Relaxed structures: Ti5Ge3 on ZnS(001)

The contact is strained to fit the semiconductor's face, in one or more orientations, and the learned potential PET-MAD chose the terminations. DFT then relaxed each cell, with the semiconductor's middle held.

A periodic cell with two interfaces (Ge48S75Ti84Zn63), relaxed in r2SCAN:
270
Lattice="7.6198 0 0 0 15.2396 0 -0.1217 -0.0742 41.5167" pbc="T T T"
S 0 1.905 0.673
S 3.81 1.905 0.673
S 0 5.715 0.673
S 3.81 5.715 0.673
S 0 9.525 0.673
S 3.81 9.525 0.673
S 0 13.335 0.673
S 3.81 13.335 0.673
Zn 1.905 1.905 2.021
Zn 5.715 1.905 2.021
Zn 1.905 5.715 2.021
Zn 5.715 5.715 2.021
Zn 1.905 9.525 2.021
Zn 5.715 9.525 2.021
Zn 1.905 13.335 2.021
Zn 5.715 13.335 2.021
S 1.905 0 3.368
S 5.715 0 3.368
S 1.905 3.81 3.368
S 5.715 3.81 3.368
S 1.905 7.62 3.368
S 5.715 7.62 3.368
S 1.905 11.43 3.368
S 5.715 11.43 3.368
Zn 0 0 4.715
Zn 3.81 0 4.715
Zn 0 3.81 4.715
Zn 3.81 3.81 4.715
Zn 0 7.62 4.715
Zn 3.81 7.62 4.715
Zn 0 11.43 4.715
Zn 3.81 11.43 4.715
S 0.031 1.897 6.033
S 3.816 1.894 6.03
S 0.032 5.722 6.033
S 3.816 5.725 6.03
S 3.783 9.526 6.051
S 7.599 9.54 6.087
S 3.783 13.333 6.051
S 7.598 13.318 6.086
Zn 1.927 2.018 7.415
Zn 5.736 1.998 7.364
Zn 1.927 5.599 7.415
Zn 5.737 5.618 7.364
Zn 1.901 9.566 7.431
Zn 5.668 9.589 7.441
Zn 1.901 13.29 7.431
Zn 5.668 13.267 7.441
S 1.856 -0.002 8.715
S 5.699 0.029 8.717
S 5.648 3.808 8.704
S 1.857 7.617 8.715
S 5.699 7.586 8.716
S 2.112 3.808 8.81
S 5.433 11.428 8.809
S 1.943 11.428 8.883
Zn 0.058 3.808 9.693
Zn 7.417 11.427 9.807
Zn 3.78 0.068 9.97
Zn 3.78 7.542 9.97
Zn 7.586 0.021 10.075
Zn 7.586 7.592 10.074
Zn 2.971 11.426 11.094
S 7.347 2.046 11.328
S 7.343 5.567 11.328
S 0.199 9.667 11.347
S 0.201 13.186 11.348
S 4.506 9.06 11.738
S 4.505 13.785 11.737
S 2.877 1.26 11.815
S 2.877 6.345 11.814
S 4.546 3.802 11.857
Ti 6.488 3.802 13.06
Ti 0.839 11.422 13.128
Ti 0.956 1.282 13.199
Ti 0.956 6.324 13.199
Ti 6.443 8.95 13.21
Ti 6.442 13.895 13.211
Ti 3.701 7.659 13.638
Ti 3.656 10.182 13.633
Ti 3.656 12.663 13.633
Ti 3.701 15.185 13.639
Ti 3.707 2.514 13.671
Ti 3.707 5.09 13.67
Ge 5.962 1.226 14.118
Ge 1.426 3.802 14.103
Ge 5.961 6.378 14.119
Ge 1.415 8.887 14.134
Ge 5.96 11.422 14.117
Ge 1.416 13.957 14.135
Ge 2.231 1.24 15.525
Ge 5.193 3.802 15.489
Ge 2.231 6.364 15.525
Ge 5.149 8.888 15.525
Ge 2.198 11.422 15.504
Ge 5.149 13.955 15.525
Ti 7.508 2.523 15.838
Ti 7.508 5.081 15.838
Ti 7.495 -0.017 15.859
Ti 7.495 7.621 15.859
Ti 7.498 10.153 15.86
Ti 7.498 12.691 15.86
Ti 4.605 1.255 16.52
Ti 2.791 3.802 16.487
Ti 4.605 6.349 16.52
Ti 2.777 8.892 16.524
Ti 4.597 11.422 16.501
Ti 2.777 13.952 16.525
Ge 0.732 3.802 18.04
Ti 5.631 3.802 18.039
Ti 1.753 11.421 18.046
Ti 1.764 1.262 18.057
Ge 6.664 1.264 18.053
Ti 1.764 6.341 18.057
Ge 6.664 6.339 18.053
Ge 0.719 8.882 18.061
Ti 5.617 8.882 18.057
Ge 6.65 11.421 18.059
Ge 0.719 13.961 18.061
Ti 5.617 13.961 18.056
Ti 4.637 1.262 19.671
Ti 2.754 3.802 19.665
Ti 4.637 6.342 19.671
Ti 2.748 8.881 19.674
Ti 4.625 11.421 19.673
Ti 2.748 13.962 19.674
Ti 7.502 -0.007 20.236
Ti 7.508 2.533 20.233
Ti 7.508 5.07 20.233
Ti 7.501 7.61 20.236
Ti 7.495 10.152 20.241
Ti 7.495 12.691 20.241
Ge 2.207 1.263 20.598
Ge 5.184 3.802 20.59
Ge 2.207 6.34 20.598
Ge 5.176 8.881 20.601
Ge 2.197 11.421 20.597
Ge 5.176 13.962 20.6
Ge 6.018 1.261 22.043
Ge 1.375 3.801 22.048
Ge 6.018 6.342 22.043
Ge 1.364 8.88 22.045
Ge 1.364 13.962 22.044
Ge 6.007 11.421 22.05
Ti 3.691 -0.008 22.404
Ti 3.699 2.533 22.402
Ti 3.698 5.07 22.402
Ti 3.69 7.611 22.404
Ti 3.684 10.152 22.405
Ti 3.684 12.69 22.405
Ti 0.824 1.264 22.973
Ti 6.566 3.802 22.969
Ti 0.824 6.339 22.972
Ti 6.558 8.882 22.975
Ti 0.815 11.422 22.973
Ti 6.558 13.961 22.974
Ge 2.854 1.268 24.579
Ti 5.574 1.258 24.586
Ti 1.819 3.801 24.602
Ge 4.546 3.802 24.586
Ge 2.852 6.336 24.579
Ti 5.573 6.346 24.585
Ti 1.808 8.878 24.587
Ge 4.528 8.886 24.58
Ge 2.834 11.421 24.587
Ti 5.561 11.421 24.604
Ti 1.81 13.966 24.585
Ge 4.53 13.956 24.58
Ti 0.816 1.269 26.136
Ti 0.812 6.334 26.135
Ti 6.565 8.888 26.137
Ti 6.569 13.954 26.135
Ti 6.598 3.802 26.152
Ti 0.782 11.422 26.153
Ti 3.693 -0.007 26.771
Ti 3.702 2.528 26.786
Ti 3.7 5.074 26.787
Ti 3.688 7.612 26.772
Ti 3.679 10.147 26.787
Ti 3.68 12.695 26.788
Ge 6.056 1.254 27.111
Ge 6.05 6.354 27.109
Ge 1.325 8.874 27.112
Ge 1.331 13.974 27.109
Ge 1.378 3.8 27.161
Ge 6.002 11.42 27.161
Ge 2.156 1.267 28.524
Ge 5.229 3.799 28.534
Ge 2.152 6.341 28.523
Ge 5.224 8.887 28.526
Ge 2.152 11.419 28.535
Ge 5.228 13.961 28.523
Ti 7.504 -0.003 29.031
Ti 7.509 2.542 29.028
Ti 7.503 5.074 29.011
Ti 7.497 7.616 29.032
Ti 7.491 10.162 29.029
Ti 7.498 12.695 29.01
Ti 4.731 1.267 29.388
Ti 4.718 6.333 29.387
Ti 2.648 8.886 29.388
Ti 2.663 13.953 29.386
Ti 2.741 3.796 29.549
Ti 4.64 11.416 29.549
S 6.625 1.285 30.859
S 0.785 3.849 30.897
S 6.603 6.325 30.853
S 0.755 8.905 30.86
S 6.596 11.473 30.896
S 0.779 13.946 30.852
S 3.532 2 31.382
S 3.558 5.538 31.372
S 3.849 9.621 31.382
S 3.821 13.159 31.373
Zn 1.742 5.511 32.71
Zn 5.641 13.126 32.706
Zn 5.385 1.811 32.77
Zn 5.395 5.627 32.756
Zn 1.993 9.436 32.769
Zn 1.984 13.252 32.757
Zn 1.872 1.856 32.867
Zn 5.499 9.469 32.876
S 1.758 7.481 34.047
S 5.619 15.096 34.046
S 5.632 3.725 34.073
S 5.594 7.534 34.111
S 1.746 11.348 34.073
S 1.782 15.16 34.109
S 1.772 3.726 34.195
S 5.605 11.344 34.195
Zn 3.732 3.738 35.475
Zn 7.475 3.734 35.499
Zn 3.655 7.537 35.454
Zn 7.514 7.545 35.461
Zn -0.097 11.354 35.499
Zn 3.645 11.358 35.475
Zn 3.721 15.157 35.453
Zn 7.484 15.165 35.46
S 3.688 1.831 36.802
S 7.498 1.831 36.802
S 3.688 5.641 36.802
S 7.498 5.641 36.802
S 3.688 9.45 36.802
S 7.498 9.45 36.802
S 3.688 13.26 36.802
S 7.498 13.26 36.802
Zn 1.783 1.831 38.149
Zn 5.593 1.831 38.149
Zn 1.783 5.641 38.149
Zn 5.593 5.641 38.149
Zn 1.783 9.45 38.149
Zn 5.593 9.45 38.149
Zn 1.783 13.26 38.149
Zn 5.593 13.26 38.149
S 1.783 3.736 39.496
S 5.593 3.736 39.496
S 1.783 7.546 39.496
S 5.593 7.546 39.496
S 1.783 11.355 39.496
S 5.593 11.355 39.496
S 1.783 15.165 39.496
S 5.593 15.165 39.496
Zn 3.688 -0.074 40.843
Zn 7.498 -0.074 40.843
Zn 3.688 3.736 40.843
Zn 7.498 3.736 40.843
Zn 3.688 7.546 40.843
Zn 7.498 7.546 40.843
Zn 3.688 11.355 40.843
Zn 7.498 11.355 40.843

A periodic cell with two interfaces (Ge24S76Ti60Zn64), relaxed in r2SCAN:
224
Lattice="3.8099 3.8099 0 -15.2396 15.2396 0 4.0331 -4.5695 36.0388" pbc="T T T"
S 0 1.905 0.673
S -3.81 5.715 0.673
S 0 5.715 0.673
S -7.62 9.525 0.673
S -3.81 9.525 0.673
S -11.43 13.335 0.673
S -7.62 13.335 0.673
S -11.43 17.145 0.673
Zn -1.905 1.905 2.021
Zn 1.905 1.905 2.021
Zn -5.715 5.715 2.021
Zn -1.905 5.715 2.021
Zn -9.525 9.525 2.021
Zn -5.715 9.525 2.021
Zn -13.335 13.335 2.021
Zn -9.525 13.335 2.021
S -1.905 3.81 3.368
S 1.905 3.81 3.368
S -5.715 7.62 3.368
S -1.905 7.62 3.368
S -9.525 11.43 3.368
S -5.715 11.43 3.368
S -13.335 15.24 3.368
S -9.525 15.24 3.368
Zn 0 0 4.715
Zn -3.81 3.81 4.715
Zn 0 3.81 4.715
Zn -7.62 7.62 4.715
Zn -3.81 7.62 4.715
Zn -11.43 11.43 4.715
Zn -7.62 11.43 4.715
Zn -11.43 15.24 4.715
S -7.573 9.53 6.021
S -3.698 9.521 6.029
S -0.055 1.902 6.065
S -3.761 5.698 6.053
S -0.037 5.714 6.054
S -11.48 13.344 6.089
S -7.652 13.356 6.068
S -11.461 17.152 6.068
Zn -5.622 9.382 7.28
Zn -9.499 9.699 7.303
Zn 1.868 1.946 7.38
Zn 1.814 5.691 7.413
Zn -5.61 5.682 7.474
Zn -1.905 5.792 7.485
Zn -9.587 13.436 7.484
Zn -9.582 17.074 7.483
S -5.601 11.435 8.543
S -1.773 3.783 8.723
S -5.43 7.613 8.709
S 1.715 0.064 8.752
S -1.989 7.619 8.845
S -9.553 11.476 8.757
S 1.788 3.808 8.851
S -9.544 15.272 8.903
Zn -7.439 7.69 9.564
Zn -7.557 11.621 9.639
Zn -11.546 15.346 9.905
Zn -0.139 0.355 10.175
Zn 0.033 2.934 10.157
Zn -2.453 3.485 10.853
Zn -1.266 7.045 10.866
S 3.441 2.085 11.485
S -12.144 13.704 11.516
S -10.833 10.94 11.722
S -6.908 8.217 11.751
S -6.941 11.704 11.869
S 0.714 4.542 12.927
S -4.243 5.636 13.002
Zn -9.016 10.87 12.958
Ti -0.789 2.461 13.072
Ti -1.752 5.129 13.123
Ti 0.146 7.002 13.141
Ti 3.251 0.182 13.213
S 0.847 0.744 13.191
S -4.262 9.464 13.204
S -9.596 14.75 13.222
Ti -10.031 17.271 13.208
Ti -4.919 11.907 13.312
Ti -10.966 12.654 13.343
Ti -6.659 9.924 13.42
Ti 2.294 2.795 13.548
Ti -2.467 7.967 13.545
Ti -7.67 13.257 13.578
Ti -6.026 7.082 13.725
Ge -2.072 3.513 15.249
Ge -1.346 6.568 15.329
Ge 3.725 1.575 15.386
Ti 0.548 4.65 15.384
Ti -4.037 5.409 15.432
Ge -6.508 11.712 15.416
Ge -12.306 13.768 15.374
Ti 0.986 0.436 15.529
Ge -7.301 8.549 15.491
Ti -9.176 10.547 15.496
Ti -4.617 9.712 15.565
Ti -9.581 14.938 15.585
Ti -0.805 2.214 17.044
Ti -2.705 7.909 17.038
Ti 2.422 2.847 17.092
Ti -11.012 12.416 17.124
Ti -5.914 7.309 17.17
Ti -7.799 12.98 17.185
Ti -1.74 5.051 17.467
Ti 0.181 6.961 17.473
Ti 3.341 0.003 17.57
Ti 5.252 1.903 17.574
Ti -6.867 10.151 17.601
Ti -4.974 12.052 17.654
Ge 0.759 4.462 17.979
Ge -4.25 5.655 17.995
Ge 0.839 0.604 18.06
Ge -4.34 9.536 18.083
Ge -9.388 10.768 18.093
Ge -9.42 14.628 18.126
Ge -1.717 3.139 19.339
Ge -1.765 6.992 19.327
Ge 3.31 1.932 19.416
Ge -6.817 8.227 19.491
Ge -6.9 12.076 19.512
Ge -11.887 13.306 19.485
Ti 0.788 2.534 19.877
Ti 2.698 4.445 19.857
Ti -4.283 7.596 19.888
Ti -2.385 9.501 19.877
Ti -9.4 12.7 20.009
Ti -7.501 14.603 19.995
Ti -3.349 4.771 20.317
Ti -0.124 5.36 20.321
Ti 1.722 -0.286 20.383
Ti 4.917 0.294 20.441
Ti -8.472 9.859 20.436
Ti -5.229 10.445 20.414
Ti -1.472 2.923 21.861
Ti -2.005 7.195 21.854
Ti 3.106 2.111 21.96
Ge 1.209 4.017 22.033
Ge -4.671 6.099 22.036
Ti -6.577 7.983 22.043
Ge 0.397 0.998 22.089
Ge -3.886 9.121 22.119
Ti -7.097 12.301 22.08
Ti -11.724 13.08 22.088
Ge -9.797 11.158 22.171
Ge -9.026 14.25 22.228
Ti -3.457 4.624 23.726
Ti 0.025 5.456 23.77
Ti -8.511 9.712 23.858
Ti 1.511 -0.358 24.039
Ti -4.934 10.414 24.126
Ti 0.724 2.554 24.24
S -1.766 3.034 24.232
Ti 2.658 4.433 24.232
S -1.662 7.053 24.209
Ti -2.274 9.468 24.237
Ti 5.007 0.323 24.32
S 3.215 1.968 24.327
Ti -4.153 7.515 24.258
Ti -9.358 12.626 24.316
Ti -7.446 14.558 24.359
S 3.351 -1.967 24.529
S -6.692 8.146 24.476
S -6.777 12.067 24.477
S 0.492 4.466 25.932
S -3.833 5.558 25.93
S 0.58 0.868 26.041
S -3.904 9.139 26.081
Zn -9.484 11.276 26.578
Zn -9.177 13.898 26.557
Zn 5.219 1.139 27.247
Zn -1.678 4.964 27.153
Zn 2.645 1.031 27.331
Zn 2.351 4.845 27.336
Zn -1.824 8.854 27.294
Zn -5.341 8.829 27.897
S -1.662 3.043 28.517
S -1.673 6.874 28.523
S 2.187 -0.86 28.593
S -9.284 10.461 28.617
S -5.571 10.874 28.595
S 5.971 -0.646 28.705
S 2.226 2.966 28.654
S -5.569 6.812 28.776
Zn 0.241 6.859 29.947
Zn -7.427 10.702 29.942
Zn 0.321 -0.763 30.006
Zn 4.058 -0.81 29.994
Zn 0.258 3.04 29.955
Zn -3.559 6.856 30.004
Zn -11.111 10.668 29.953
Zn -3.791 10.71 30.025
S 4.033 -2.665 31.324
S 0.223 1.145 31.324
S 4.033 1.145 31.324
S -3.587 4.955 31.324
S 0.223 4.955 31.324
S -7.397 8.765 31.324
S -3.587 8.765 31.324
S -7.397 12.575 31.324
Zn 2.128 1.145 32.671
Zn 5.938 1.145 32.671
Zn -1.682 4.955 32.671
Zn 2.128 4.955 32.671
Zn -5.492 8.765 32.671
Zn -1.682 8.765 32.671
Zn -9.302 12.575 32.671
Zn -5.492 12.575 32.671
S 2.128 -0.76 34.018
S 5.938 -0.76 34.018
S -1.682 3.05 34.018
S 2.128 3.05 34.018
S -5.492 6.86 34.018
S -1.682 6.86 34.018
S -9.301 10.67 34.018
S -5.492 10.67 34.018
Zn 4.033 -0.76 35.365
Zn 0.223 3.05 35.365
Zn 4.033 3.05 35.365
Zn -3.587 6.86 35.365
Zn 0.223 6.86 35.365
Zn -7.397 10.67 35.365
Zn -3.587 10.67 35.365
Zn -7.397 14.48 35.365
